Relaxed structures from a DFT study of As on Al's site in YAl3N4 (Cm)

They can include metastable forms and reference structures, such as a clean host or a free molecule. Learned potentials proposed many of the starting structures, and made any amorphous part.

A periodic cell (Al26AsN36Y9, charge -3, atomic moments summing to 0.6 μB), relaxed in r2SCAN:
72
Lattice="0 -9.8123 0 9.1326 0 5.0285 -8.6343 -4.9061 5.0669" pbc="T T T"
Y -0.053 -9.849 0.092
N 0.12 -8.125 1.325
N 0.089 -4.937 1.289
N 0.125 -1.76 1.325
Al 1.86 -8.148 2.025
Al 1.802 -4.941 2.041
Al 1.852 -1.788 2.065
Al -3.809 -9.854 2.237
Al -1.488 -8.136 2.281
Al -1.472 -1.747 2.288
Al -1.386 -4.94 2.43
N -1.878 -9.847 2.808
N 4.634 -8.218 3.406
N -1.3 -6.592 3.412
N -1.289 -3.297 3.423
N 4.631 -1.662 3.421
N 4.65 -4.942 3.468
N 1.466 -7.898 3.825
N 1.553 -2.166 3.815
N 1.13 -4.998 3.894
N 7.143 -9.844 4.015
N 7.072 -6.608 4.04
N -4.614 -6.537 3.985
N -4.615 -3.327 3.991
N 7.084 -3.274 4.024
N -4.462 -9.845 4.143
Al 0.327 -6.581 4.408
Al 0.356 -3.354 4.378
Al -5.423 -11.443 4.535
Al -5.425 -8.241 4.522
Al 6.215 -8.207 4.481
Al -5.54 -4.935 4.515
Al 6.238 -4.935 4.524
Al 6.21 -1.681 4.486
As 0.691 -9.41 4.933
Y -2.317 -9.836 4.975
Y 3.04 -4.872 4.963
Y 3.151 -11.38 5.123
Y -2.713 -6.599 5.094
Y -2.714 -3.292 5.092
Y 3.251 -8.236 5.189
N -2.566 -11.439 6.411
N -2.583 -8.254 6.425
N 5.889 -8.042 6.385
N 3.278 -6.458 6.384
N -2.602 -4.942 6.432
N 3.282 -3.313 6.395
N 5.92 -1.829 6.393
N -5.804 -11.456 6.507
N -5.797 -8.258 6.466
N -5.872 -4.947 6.51
N 5.981 -4.926 6.531
N 0.051 -13.108 6.632
N 3.559 -9.834 6.612
N 0.046 -6.561 6.634
Al 4.986 -6.504 7.118
Al 4.984 -3.329 7.112
Al -0.908 -4.934 7.221
Al -0.934 -11.486 7.303
Al -0.919 -8.235 7.271
N 0.066 -9.88 7.375
Al -4.074 -11.456 7.514
Al -4.091 -8.234 7.511
Al 1.855 -6.543 7.543
Al -4.123 -4.944 7.515
Al 1.98 -9.827 7.619
Al 1.865 -3.297 7.558
N 2.121 -8.146 8.541
N 2.126 -11.509 8.564
N 1.956 -4.923 8.565
Y 0.47 -11.446 9.98
Y 0.472 -8.242 9.977

A periodic cell (Al26AsN36Y9, charge -3, atomic moments summing to 0.6 μB), relaxed in r2SCAN:
72
Lattice="0 -9.8123 0 9.1326 0 5.0285 -8.6343 -4.9061 5.0669" pbc="T T T"
Y -0.031 -9.817 0.088
N 0.141 -8.086 1.314
N 0.106 -4.912 1.277
N 0.144 -1.734 1.311
Al 1.884 -8.086 2.013
Al 1.816 -4.908 2.032
Al 1.862 -1.751 2.068
Al -1.474 -8.104 2.257
Al -1.463 -1.723 2.258
Al -1.365 -4.91 2.42
N -1.885 -9.819 2.752
N 4.67 -8.19 3.373
N -1.282 -6.568 3.409
N 4.685 -4.918 3.439
N -1.279 -3.261 3.414
N 4.662 -1.643 3.382
N 1.526 -7.763 3.81
N 1.544 -2.12 3.827
N 1.143 -4.942 3.887
N 7.173 -9.826 3.985
N 7.103 -6.588 4.006
N -4.606 -6.511 3.962
N -4.606 -3.301 3.962
N 7.117 -3.248 3.995
N -4.429 -9.813 4.124
Al 0.343 -6.518 4.428
Al 0.366 -3.322 4.405
Al -5.402 -11.41 4.51
Al -5.407 -8.217 4.504
Al 6.247 -8.18 4.45
Al -5.528 -4.908 4.491
Al 6.269 -4.912 4.496
Al 6.239 -1.662 4.455
As 0.829 -9.445 4.577
Y -2.248 -9.814 4.935
Y 3.069 -4.864 4.936
Y -2.711 -13.084 5.071
Y 3.199 -11.357 5.095
Y -2.71 -6.577 5.075
Y 3.305 -8.21 5.163
N -2.532 -11.406 6.375
N -2.54 -8.246 6.389
N 5.902 -8.01 6.351
N 3.301 -6.438 6.368
N -2.574 -4.923 6.406
N 3.3 -3.303 6.366
N 5.927 -1.809 6.354
N -5.775 -11.415 6.477
N -5.779 -8.225 6.46
N -5.852 -4.909 6.49
N 6.004 -4.902 6.503
N 3.563 -9.814 6.594
N 0.08 -6.556 6.568
N 0.077 -3.277 6.581
Al 5.008 -6.476 7.093
Al 5.002 -3.309 7.085
Al 5.334 -9.824 7.239
Al -0.882 -4.916 7.192
Al -0.9 -11.447 7.272
N 0.1 -9.853 7.337
Al -0.885 -8.231 7.252
Al -4.04 -11.424 7.478
Al -4.055 -8.218 7.479
Al 1.887 -6.522 7.525
Al -4.099 -4.918 7.489
Al 1.892 -3.277 7.532
Al 1.984 -9.811 7.597
N 2.147 -11.491 8.54
N 2.139 -8.127 8.521
N 1.962 -4.903 8.543
Y 0.493 -11.415 9.955
Y 0.5 -8.212 9.963

A periodic cell (Al53AsN72Y18, charge +2), relaxed in r2SCAN:
144
Lattice="-6.4205 -3.2708 -10.0826 -5.9223 -11.4476 0.0128 -11.8446 6.5415 0.0256" pbc="T T T"
Y -18.247 -6.543 -10.055
Y -24.13 -8.16 -10.037
Y -18.192 -3.287 -10.024
N -12.195 -6.547 -8.77
N -12.21 -3.292 -8.755
N -12.192 -13.063 -8.711
N -12.198 -9.797 -8.732
N -18.142 -8.18 -8.704
N -18.119 -4.928 -8.684
N -18.128 -1.606 -8.714
N -12.217 0.001 -8.738
N -18.129 1.608 -8.73
N -15.457 -9.809 -8.621
N -21.389 -8.179 -8.597
N -9.509 -8.2 -8.563
N -15.449 -6.549 -8.634
N -21.372 -4.922 -8.56
N -9.513 -4.893 -8.577
N -15.47 -3.27 -8.63
N -9.538 -1.631 -8.614
N -15.458 0.014 -8.591
Al -10.506 -9.833 -7.966
Al -16.425 -8.175 -7.987
Al -22.32 -6.552 -8.007
Al -10.513 -6.557 -7.994
Al -16.402 -4.919 -7.97
Al -10.529 -3.262 -7.981
Al -16.414 -1.617 -7.975
Al -10.518 0.015 -8.003
Al -16.407 1.64 -8.039
Al -7.769 -4.957 -7.661
Al -7.793 -1.578 -7.686
Al -13.694 -9.802 -7.636
Al -19.607 -8.175 -7.584
Al -13.677 -6.548 -7.641
Al -19.595 -4.904 -7.579
Al -13.696 -3.281 -7.641
Al -19.585 -1.641 -7.575
Al -13.684 -0.005 -7.613
N -13.565 -4.913 -6.658
N -7.613 -3.266 -6.714
N -13.568 -1.651 -6.65
N -13.572 -11.449 -6.631
N -13.567 -8.183 -6.644
N -19.514 -6.538 -6.583
N -7.639 -6.53 -6.619
N -19.459 -3.265 -6.597
N -13.607 1.63 -6.608
N -11.056 -9.853 -6.103
N -17.002 -8.176 -6.117
N -11.096 -6.561 -6.15
N -16.967 -4.9 -6.102
N -11.051 -3.277 -6.124
N -5.202 -1.722 -6.111
N -16.969 -1.596 -6.097
N -11.104 0.004 -6.149
N -17.06 1.726 -6.101
As -6.112 -3.265 -5.654
Al -12.003 -11.42 -5.567
Al -11.965 -8.195 -5.608
Al -6.069 -6.57 -5.57
Al -17.862 -6.528 -5.597
Al -11.958 -4.911 -5.62
Al -17.845 -3.265 -5.577
Al -11.955 -1.647 -5.618
Al -11.965 1.636 -5.619
Y -9.191 -6.578 -5.053
Y -9.194 0.033 -5.064
Y -9.114 -9.826 -5.013
Y -15.07 -8.174 -5.031
Y -15.034 -4.905 -5.018
Y -9.113 -3.274 -5.018
Y -15.026 -1.623 -5.007
Y -3.238 -1.647 -5.005
Y -15.095 1.65 -4.991
N -6.631 -3.273 -3.899
N -8.95 -11.467 -3.663
N -8.974 -8.183 -3.68
N -14.893 -6.552 -3.679
N -9.057 -4.946 -3.718
N -14.904 -3.265 -3.675
N -9.056 -1.599 -3.727
N -14.881 0.027 -3.656
N -8.964 1.641 -3.694
N -14.735 3.267 -3.694
N -12.222 -8.185 -3.571
N -6.297 -6.524 -3.571
N -12.259 -4.913 -3.579
N -12.259 -1.637 -3.576
N -6.3 -0.017 -3.577
N -12.176 1.615 -3.563
N -18.099 -6.52 -3.544
N -18.147 -3.258 -3.541
Al -7.349 -4.946 -3.012
Al -7.348 -1.595 -3.018
Al -7.272 1.646 -2.952
Al -13.024 3.269 -3.008
Al -7.274 -8.177 -2.942
Al -13.196 -6.553 -2.944
Al -19.083 -4.899 -2.906
Al -13.201 -3.276 -2.937
Al -13.172 -0.003 -2.916
Al -10.466 -8.179 -2.577
Al -16.353 -6.531 -2.559
Al -10.514 -4.916 -2.594
Al -16.378 -3.261 -2.568
Al -10.509 -1.634 -2.596
Al -4.515 -0.003 -2.573
Al -10.43 1.621 -2.572
Al -16.354 0.005 -2.542
Al -3.758 -3.275 -2.144
N -10.333 -9.817 -1.591
N -10.362 -6.544 -1.595
N -16.251 -4.896 -1.585
N -10.363 -3.273 -1.62
N -16.24 -1.629 -1.571
N -10.339 -0.011 -1.601
N -10.373 3.268 -1.582
N -4.319 -4.941 -1.533
N -4.319 -1.604 -1.546
N -7.837 -8.157 -1.077
N -13.78 -6.553 -1.074
N -7.847 -4.894 -1.143
N -13.752 -3.284 -1.063
N -7.842 -1.652 -1.147
N -1.868 0.044 -1.059
N -7.853 1.635 -1.088
N -13.895 3.271 -1.09
N -13.704 -0.039 -1.024
Al -8.723 -9.784 -0.565
Al -8.744 -6.531 -0.585
Al -14.638 -4.909 -0.576
Al -8.745 -3.273 -0.607
Al -8.725 -0.009 -0.59
Al -8.743 3.267 -0.566
Al -14.626 -1.66 -0.543
Al -2.771 -1.51 -0.451
Al -14.612 1.508 -0.407
Y -5.906 -8.162 0
Y -11.856 -6.538 0.018
Y -5.93 -4.912 -0.037
Y -5.925 -1.641 -0.045
Y -5.925 1.632 -0.001
Y -11.913 3.259 -0.013

A periodic cell (Al53AsN72Y18), relaxed in r2SCAN:
144
Lattice="-6.4205 -3.2708 -10.0826 -5.9223 -11.4476 0.0128 -11.8446 6.5415 0.0256" pbc="T T T"
Y -18.28 -6.55 -10.053
Y -18.224 -3.291 -10.042
N -12.182 -13.019 -8.822
N -12.206 -9.769 -8.765
N -12.198 -6.545 -8.761
N -12.196 -3.313 -8.757
N -18.099 1.599 -8.8
N -21.371 -8.173 -8.657
N -18.134 -8.189 -8.711
N -18.122 -4.928 -8.695
N -18.12 -1.634 -8.71
N -9.56 -1.629 -8.671
N -12.21 -0.011 -8.74
N -15.481 -9.833 -8.584
N -9.5 -8.187 -8.597
N -15.467 -6.544 -8.568
N -21.354 -4.893 -8.625
N -9.518 -4.932 -8.641
N -15.475 -3.253 -8.578
N -15.436 -0.006 -8.635
Al -22.311 -6.518 -8.084
Al -16.384 1.626 -8.09
Al -10.505 -9.805 -8.018
Al -16.431 -8.182 -7.969
Al -10.5 -6.56 -8.015
Al -16.421 -4.911 -7.959
Al -10.494 -3.298 -8.024
Al -16.418 -1.625 -7.973
Al -10.515 0.001 -7.992
Al -7.771 -4.973 -7.769
Al -7.791 -1.569 -7.792
Al -13.685 -9.804 -7.653
Al -19.61 -8.18 -7.605
Al -13.67 -6.546 -7.637
Al -19.604 -4.901 -7.596
Al -13.676 -3.286 -7.644
Al -19.599 -1.63 -7.607
Al -13.678 -0.013 -7.624
N -7.624 -3.264 -6.947
N -13.572 -11.468 -6.672
N -7.633 -6.513 -6.652
N -13.556 -8.184 -6.647
N -19.517 -6.546 -6.603
N -13.533 -4.91 -6.647
N -19.469 -3.26 -6.616
N -13.531 -1.655 -6.649
N -13.589 1.628 -6.624
N -5.148 -1.668 -6.275
N -16.992 1.676 -6.239
N -11.065 -9.851 -6.142
N -17.001 -8.178 -6.106
N -11.048 -6.562 -6.141
N -16.989 -4.9 -6.094
N -10.991 -3.282 -6.13
N -16.975 -1.595 -6.099
N -11.058 -0.001 -6.123
As -6.126 -3.262 -5.782
Al -11.979 -11.455 -5.629
Al -11.947 -8.193 -5.625
Al -17.884 -6.541 -5.588
Al -6.047 -6.532 -5.611
Al -11.919 -4.913 -5.622
Al -17.863 -3.257 -5.585
Al -11.918 -1.652 -5.614
Al -11.959 1.632 -5.605
Y -9.012 -3.275 -5.111
Y -9.135 -9.803 -5.049
Y -15.055 -8.2 -5.041
Y -9.132 -6.511 -5.032
Y -15.036 -4.915 -5.047
Y -3.265 -1.652 -5.037
Y -15.024 -1.631 -5.037
Y -9.125 -0.037 -5.037
Y -15.097 1.655 -5.015
N -8.968 -11.447 -3.717
N -8.977 -8.157 -3.709
N -14.889 -6.555 -3.71
N -8.96 -4.856 -3.692
N -14.884 -3.278 -3.706
N -8.957 -1.692 -3.695
N -14.878 0.011 -3.698
N -8.967 1.604 -3.71
N -12.229 -8.198 -3.594
N -18.162 -6.546 -3.559
N -6.298 -6.497 -3.566
N -12.216 -4.915 -3.59
N -18.151 -3.254 -3.563
N -12.219 -1.643 -3.585
N -6.305 -0.047 -3.587
N -12.237 1.639 -3.579
N -14.944 3.27 -3.645
Al -7.274 -8.153 -2.967
Al -13.182 -6.553 -2.969
Al -13.177 -3.279 -2.962
Al -7.264 1.609 -2.963
Al -19.108 -4.9 -2.941
Al -13.171 -0.003 -2.943
Al -13.213 3.268 -2.943
Al -7.319 -4.868 -2.798
Al -7.312 -1.684 -2.803
N -6.331 -3.279 -2.699
Al -10.471 -8.178 -2.603
Al -16.377 -6.548 -2.604
Al -10.452 -4.894 -2.579
Al -16.37 -3.272 -2.6
Al -10.448 -1.649 -2.581
Al -16.341 0.009 -2.56
Al -4.516 -0.009 -2.593
Al -10.462 1.63 -2.612
Al -4.499 -3.277 -2.409
N -10.335 -9.809 -1.63
N -10.378 -6.556 -1.613
N -16.252 -4.913 -1.629
N -10.365 -3.269 -1.577
N -16.222 -1.647 -1.621
N -4.314 -1.566 -1.552
N -10.355 0.016 -1.614
N -10.308 3.266 -1.644
N -4.307 -4.983 -1.532
N -7.854 -8.169 -1.1
N -13.757 -6.547 -1.105
N -13.754 -3.285 -1.101
N -13.702 -0.03 -1.071
N -1.877 0.029 -1.109
N -7.824 1.632 -1.089
N -13.747 3.264 -1.065
N -7.973 -4.965 -0.979
N -7.957 -1.581 -0.978
Al -8.722 -9.805 -0.608
Al -14.64 -4.914 -0.613
Al -14.621 -1.643 -0.586
Al -2.754 -1.612 -0.563
Al -8.708 3.264 -0.608
Al -8.787 -6.577 -0.531
Al -8.768 -3.27 -0.515
Al -8.762 0.037 -0.533
Al -14.595 1.597 -0.508
Y -5.902 -8.109 -0.072
Y -5.955 -4.869 -0.086
Y -5.938 -1.665 -0.08
Y -11.854 -6.547 0.015
Y -17.727 -4.896 -0.004
Y -5.886 1.613 -0.003
Y -11.802 3.227 -0.041

A periodic cell (Al53AsN72Y18, charge -2), relaxed in r2SCAN:
144
Lattice="-6.4205 -3.2708 -10.0826 -5.9223 -11.4476 0.0128 -11.8446 6.5415 0.0256" pbc="T T T"
Y -18.207 -3.29 -10.051
Y -6.423 -3.264 -10.076
Y -18.253 -6.533 -10.045
Y -12.219 -4.893 -10.011
Y -12.189 -1.643 -9.989
N -12.23 -13.024 -8.781
N -12.241 -9.784 -8.762
N -9.622 -5.09 -8.779
N -9.644 -1.442 -8.82
N -18.151 -8.161 -8.687
N -12.25 -6.593 -8.727
N -18.127 -4.912 -8.678
N -18.126 -1.662 -8.69
N -12.26 0.058 -8.71
N -18.139 1.614 -8.739
N -15.501 -9.771 -8.596
N -21.396 -8.175 -8.604
N -9.527 -8.228 -8.604
N -15.476 -6.527 -8.554
N -21.368 -4.891 -8.637
N -15.438 -3.261 -8.556
N -12.075 -3.273 -8.623
N -15.454 -0.025 -8.63
Al -10.532 -9.813 -8.017
Al -10.53 -6.607 -8.021
Al -22.352 -6.489 -8.035
Al -16.418 -1.653 -7.953
Al -10.539 0.066 -7.997
Al -16.418 1.597 -8.027
Al -16.441 -8.155 -7.945
Al -16.419 -4.901 -7.94
Al -10.239 -3.276 -7.899
Al -7.891 -4.963 -7.808
Al -7.904 -1.562 -7.827
Al -13.721 -9.787 -7.642
Al -19.629 -8.174 -7.575
Al -13.698 -6.536 -7.599
Al -19.624 -4.917 -7.583
Al -13.613 -3.264 -7.59
Al -19.628 -1.658 -7.605
Al -13.706 0.012 -7.586
N -8.363 -3.257 -7.294
N -13.631 -11.447 -6.676
N -7.683 -6.535 -6.677
N -13.599 -8.172 -6.614
N -19.511 -6.545 -6.573
N -13.522 -4.897 -6.61
N -19.496 -3.283 -6.599
N -13.527 -1.632 -6.603
N -13.593 1.647 -6.579
N -11.006 -12.881 -6.269
N -11.11 -9.782 -6.154
N -16.925 1.435 -6.234
N -16.995 -8.177 -6.082
N -11.073 -6.543 -6.138
N -16.984 -4.916 -6.079
N -16.997 -1.672 -6.094
N -11.058 0.013 -6.113
N -10.946 -3.262 -5.994
Al -11.994 -11.414 -5.669
Al -11.97 -8.158 -5.614
Al -17.883 -6.545 -5.557
Al -11.887 -4.864 -5.586
Al -17.882 -3.29 -5.571
Al -11.888 -1.663 -5.574
Al -17.903 -0.04 -5.635
Al -11.958 1.631 -5.576
As -5.675 -3.275 -5.405
Y -9.187 -9.842 -5.055
Y -8.772 -3.263 -5.122
Y -15.066 -8.196 -4.986
Y -9.156 -6.519 -5.048
Y -15.034 -4.897 -5.023
Y -3.28 -1.719 -5.002
Y -15.054 -1.606 -5.024
Y -9.132 -0.035 -5.007
Y -15.117 1.707 -4.965
N -8.955 -11.472 -3.715
N -8.977 -8.179 -3.735
N -14.87 -6.531 -3.678
N -8.958 -4.877 -3.704
N -14.879 -3.255 -3.68
N -8.92 -1.677 -3.663
N -14.865 0.02 -3.675
N -8.92 1.605 -3.669
N -12.227 -8.173 -3.579
N -6.296 -6.528 -3.563
N -6.289 -0.03 -3.578
N -18.095 -6.541 -3.522
N -12.216 -4.903 -3.542
N -18.142 -3.271 -3.545
N -12.201 -1.626 -3.531
N -12.158 1.619 -3.539
N -14.79 3.264 -3.532
Al -7.275 -8.163 -2.984
Al -13.169 -6.535 -2.934
Al -19.108 -4.917 -2.929
Al -13.172 -3.263 -2.933
N -6.336 -3.307 -2.909
Al -13.162 0.005 -2.93
Al -7.216 1.61 -2.918
Al -13.107 3.256 -2.887
Al -7.318 -4.912 -2.832
Al -7.266 -1.657 -2.786
Al -10.465 -8.171 -2.613
Al -16.343 -6.536 -2.556
Al -10.433 -4.875 -2.587
Al -16.368 -3.273 -2.571
Al -10.415 -1.658 -2.572
Al -16.34 0.005 -2.556
Al -4.514 -0.013 -2.606
Al -10.406 1.61 -2.566
Al -4.483 -3.285 -2.475
N -10.344 -9.806 -1.662
N -10.359 -6.548 -1.616
N -16.253 -4.901 -1.573
N -10.317 -3.264 -1.552
N -16.221 -1.641 -1.599
N -4.35 -1.597 -1.593
N -10.277 -0.005 -1.568
N -10.268 3.258 -1.611
N -4.314 -4.965 -1.54
N -7.842 -8.149 -1.133
N -13.755 -6.535 -1.065
N -13.747 -3.281 -1.064
N -13.697 -0.026 -1.058
N -1.903 0.017 -1.104
N -7.933 -4.949 -0.997
N -7.739 1.629 -1.03
N -13.669 3.241 -1.013
N -7.822 -1.597 -0.933
Al -8.734 -9.774 -0.635
Al -14.649 -4.905 -0.551
Al -2.769 -1.667 -0.594
Al -14.622 -1.634 -0.561
Al -8.664 3.248 -0.563
Al -8.771 -6.56 -0.542
Al -8.717 -3.254 -0.497
Al -8.679 0.022 -0.495
Al -14.584 1.606 -0.509
Y -5.916 -8.136 -0.058
Y -5.939 -4.883 -0.067
Y -11.839 -6.514 0.016
Y -11.745 3.238 0.023

A periodic cell (Al53AsN72Y18, charge -1, atomic moments summing to 0.7 μB), relaxed in r2SCAN:
144
Lattice="-6.4205 -3.2708 -10.0826 -5.9223 -11.4476 0.0128 -11.8446 6.5415 0.0256" pbc="T T T"
Y -18.244 -9.787 -10.055
Y -6.417 -3.267 -10.052
Y -18.23 -6.531 -10.028
Y -12.208 -4.893 -9.987
Y -18.189 -3.289 -10.032
Y -12.185 -1.641 -9.982
Y -18.177 -0.023 -10.048
N -9.603 -5.085 -8.759
N -9.62 -1.454 -8.795
N -12.202 -13.043 -8.734
N -12.209 -9.806 -8.726
N -18.125 -8.164 -8.673
N -12.226 -6.594 -8.707
N -18.1 -4.909 -8.662
N -18.102 -1.652 -8.678
N -12.236 0.056 -8.697
N -18.119 1.616 -8.704
N -15.467 -9.775 -8.579
N -21.368 -8.177 -8.583
N -9.505 -8.231 -8.582
N -21.349 -4.908 -8.591
N -12.058 -3.27 -8.611
N -15.439 -0.007 -8.589
N -15.452 -6.531 -8.543
N -15.418 -3.258 -8.544
Al -10.5 -9.827 -7.987
Al -10.51 -6.61 -8
Al -22.322 -6.521 -8.015
Al -10.519 0.064 -7.985
Al -16.395 1.62 -8.016
Al -16.416 -8.159 -7.934
Al -16.391 -4.899 -7.927
Al -10.232 -3.274 -7.893
Al -16.394 -1.642 -7.939
Al -7.881 -4.964 -7.783
Al -7.891 -1.567 -7.801
Al -13.694 -9.801 -7.614
Al -19.598 -8.173 -7.56
Al -13.678 -6.545 -7.583
Al -19.591 -4.91 -7.565
Al -13.596 -3.266 -7.576
Al -19.598 -1.651 -7.585
Al -13.681 0.01 -7.573
N -8.338 -3.261 -7.251
N -7.649 -6.526 -6.653
N -13.594 -11.465 -6.646
N -13.568 -8.184 -6.598
N -19.485 -6.541 -6.559
N -13.512 -4.905 -6.599
N -19.464 -3.274 -6.582
N -13.516 -1.63 -6.588
N -13.571 1.647 -6.567
N -5.093 -1.554 -6.217
N -16.937 1.554 -6.18
N -11.072 -9.82 -6.12
N -16.974 -8.175 -6.068
N -11.052 -6.555 -6.118
N -16.961 -4.906 -6.063
N -16.97 -1.634 -6.075
N -11.038 0.012 -6.099
N -10.968 -3.268 -5.989
Al -11.976 -11.434 -5.619
Al -11.945 -8.176 -5.594
Al -6.042 -6.561 -5.619
Al -11.887 -4.881 -5.57
Al -17.852 -3.275 -5.555
Al -11.885 -1.655 -5.56
Al -11.935 1.632 -5.566
Al -17.855 -6.54 -5.546
As -5.825 -3.273 -5.461
Y -8.868 -3.26 -5.102
Y -9.142 -9.823 -5.027
Y -15.042 -8.194 -4.971
Y -9.135 -6.516 -5.03
Y -15.016 -4.905 -4.999
Y -3.23 -1.686 -4.987
Y -15.028 -1.625 -4.997
Y -9.115 -0.025 -4.991
Y -15.074 1.669 -4.955
N -8.937 -11.461 -3.692
N -8.956 -8.166 -3.706
N -14.867 -6.537 -3.652
N -8.938 -4.878 -3.685
N -14.865 -3.266 -3.652
N -12.211 -8.176 -3.562
N -6.272 -6.518 -3.555
N -8.906 -1.669 -3.65
N -14.851 0.009 -3.649
N -6.273 -0.032 -3.567
N -8.914 1.61 -3.647
N -14.826 3.261 -3.565
N -18.105 -6.545 -3.51
N -12.202 -4.909 -3.525
N -18.124 -3.264 -3.529
N -12.187 -1.631 -3.515
N -12.166 1.624 -3.528
Al -7.252 -8.157 -2.96
N -6.286 -3.295 -3.007
Al -13.16 -6.539 -2.917
Al -19.086 -4.908 -2.905
Al -13.156 -3.271 -2.911
Al -13.143 -0.005 -2.906
Al -7.208 1.617 -2.903
Al -13.121 3.254 -2.887
Al -7.288 -4.907 -2.833
Al -7.246 -1.648 -2.793
Al -10.449 -8.165 -2.592
Al -10.417 -4.88 -2.567
Al -10.401 -1.654 -2.554
Al -4.502 -0.008 -2.585
Al -16.341 -6.542 -2.532
Al -16.355 -3.274 -2.546
Al -16.328 0.002 -2.531
Al -10.402 1.616 -2.545
Al -4.467 -3.284 -2.446
N -10.328 -9.803 -1.644
N -10.333 -6.543 -1.594
N -16.211 -1.641 -1.57
N -4.342 -1.599 -1.577
N -10.265 -0.005 -1.555
N -10.267 3.257 -1.579
N -4.313 -4.958 -1.523
N -16.249 -4.904 -1.549
N -10.296 -3.266 -1.54
N -7.816 -8.143 -1.11
N -1.892 0.02 -1.085
N -13.744 -6.538 -1.049
N -7.888 -4.935 -0.997
N -13.731 -3.283 -1.042
N -13.687 -0.028 -1.035
N -7.733 1.63 -1.018
N -13.682 3.241 -1.026
N -7.793 -1.605 -0.94
Al -8.719 -9.768 -0.618
Al -2.759 -1.66 -0.578
Al -8.742 -6.55 -0.531
Al -14.633 -4.908 -0.539
Al -8.694 -3.254 -0.487
Al -14.607 -1.64 -0.537
Al -8.661 0.017 -0.489
Al -14.577 1.601 -0.491
Al -8.655 3.251 -0.541
Y -5.896 -8.156 -0.022
Y -5.915 -4.904 -0.02

A periodic cell (Al53AsN72Y18, charge +1, atomic moments summing to 0.7 μB), relaxed in r2SCAN:
144
Lattice="-6.4205 -3.2708 -10.0826 -5.9223 -11.4476 0.0128 -11.8446 6.5415 0.0256" pbc="T T T"
Y -18.24 -3.282 -10.054
N -12.181 -13.054 -8.787
N -18.104 1.611 -8.775
N -12.192 -9.809 -8.73
N -18.12 -8.182 -8.715
N -12.191 -6.542 -8.729
N -18.114 -4.917 -8.707
N -12.189 -3.278 -8.73
N -18.117 -1.632 -8.713
N -12.2 0 -8.738
N -15.457 -9.824 -8.594
N -21.362 -8.177 -8.643
N -9.511 -8.184 -8.601
N -15.451 -6.544 -8.584
N -21.353 -4.905 -8.612
N -9.517 -4.914 -8.621
N -15.458 -3.259 -8.593
N -9.534 -1.63 -8.642
N -15.435 0 -8.626
Al -22.301 -6.537 -8.074
Al -16.38 1.632 -8.088
Al -10.487 -9.819 -7.997
Al -16.417 -8.179 -7.972
Al -10.492 -6.555 -7.99
Al -16.412 -4.908 -7.968
Al -10.492 -3.275 -8.001
Al -16.412 -1.626 -7.978
Al -10.505 0.007 -7.99
Al -7.767 -4.972 -7.734
Al -7.776 -1.569 -7.747
Al -13.682 -9.81 -7.632
Al -19.595 -8.179 -7.609
Al -13.673 -6.544 -7.618
Al -19.592 -4.905 -7.602
Al -13.678 -3.274 -7.627
Al -19.597 -1.64 -7.607
Al -13.671 -0.006 -7.622
N -7.599 -3.268 -6.841
N -13.56 -11.466 -6.647
N -13.549 -8.186 -6.638
N -19.497 -6.545 -6.613
N -7.632 -6.525 -6.649
N -13.537 -4.904 -6.64
N -19.469 -3.267 -6.619
N -13.54 -1.643 -6.641
N -13.574 1.633 -6.63
N -5.143 -1.681 -6.235
N -16.989 1.682 -6.209
N -11.05 -9.847 -6.124
N -16.989 -8.177 -6.109
N -11.05 -6.554 -6.126
N -16.982 -4.902 -6.103
N -11.003 -3.273 -6.116
N -16.971 -1.602 -6.103
N -11.061 0.002 -6.126
As -6.066 -3.269 -5.762
Al -11.974 -11.436 -5.602
Al -11.94 -8.188 -5.61
Al -6.047 -6.553 -5.607
Al -17.87 -6.541 -5.594
Al -11.927 -4.907 -5.61
Al -17.857 -3.264 -5.592
Al -11.928 -1.642 -5.609
Al -11.95 1.636 -5.608
Y -9.052 -3.273 -5.074
Y -9.119 -9.806 -5.033
Y -15.053 -8.187 -5.033
Y -9.136 -6.529 -5.03
Y -15.04 -4.912 -5.037
Y -15.029 -1.633 -5.024
Y -3.224 -1.643 -5.042
Y -9.139 -0.016 -5.037
Y -15.067 1.647 -5.019
N -8.978 -11.456 -3.701
N -8.976 -8.165 -3.693
N -14.894 -6.549 -3.696
N -8.974 -4.877 -3.692
N -14.893 -3.273 -3.693
N -8.974 -1.667 -3.695
N -14.891 0.018 -3.686
N -8.971 1.618 -3.701
N -14.923 3.271 -3.664
N -12.228 -8.189 -3.58
N -18.164 -6.544 -3.56
N -6.308 -6.513 -3.579
N -12.225 -4.909 -3.579
N -18.157 -3.261 -3.562
N -12.228 -1.636 -3.577
N -6.308 -0.032 -3.585
N -12.236 1.64 -3.574
N -6.331 -3.273 -3.065
Al -7.274 -8.171 -2.956
Al -13.188 -6.547 -2.958
Al -13.187 -3.273 -2.954
Al -7.269 1.628 -2.957
Al -19.113 -4.905 -2.936
Al -7.316 -4.92 -2.857
Al -7.315 -1.623 -2.86
Al -13.181 0.003 -2.941
Al -13.198 3.27 -2.94
Al -10.468 -8.175 -2.589
Al -16.381 -6.547 -2.593
Al -10.466 -4.897 -2.58
Al -16.379 -3.27 -2.592
Al -10.464 -1.646 -2.581
Al -16.361 0.009 -2.562
Al -4.526 -0.005 -2.585
Al -10.46 1.629 -2.597
Al -4.481 -3.274 -2.469
N -10.34 -9.81 -1.611
N -10.352 -6.544 -1.603
N -16.258 -4.909 -1.617
N -4.371 -4.943 -1.553
N -10.346 -3.271 -1.584
N -16.243 -1.638 -1.61
N -4.375 -1.602 -1.561
N -10.345 0.003 -1.605
N -10.324 3.267 -1.626
N -7.845 -8.172 -1.089
N -13.76 -6.545 -1.095
N -13.759 -3.274 -1.091
N -13.734 -0.009 -1.071
N -1.904 0.012 -1.105
N -7.832 1.631 -1.089
N -13.768 3.268 -1.068
N -7.888 -4.933 -1.02
N -7.886 -1.609 -1.021
Al -8.726 -9.808 -0.593
Al -14.641 -4.909 -0.606
Al -14.633 -1.636 -0.581
Al -2.783 -1.62 -0.566
Al -8.714 3.267 -0.6
Al -8.755 -6.557 -0.544
Al -8.749 -3.271 -0.53
Al -8.744 0.018 -0.547
Al -14.626 1.613 -0.521
Y -5.902 -8.142 -0.042
Y -11.847 -6.541 0.01
Y -17.745 -4.902 -0.007
Y -5.925 -4.897 0.004
Y -11.848 -3.275 0.02
Y -5.921 -1.643 0.002
Y -5.905 1.632 0.001
Y -11.821 3.238 -0.029
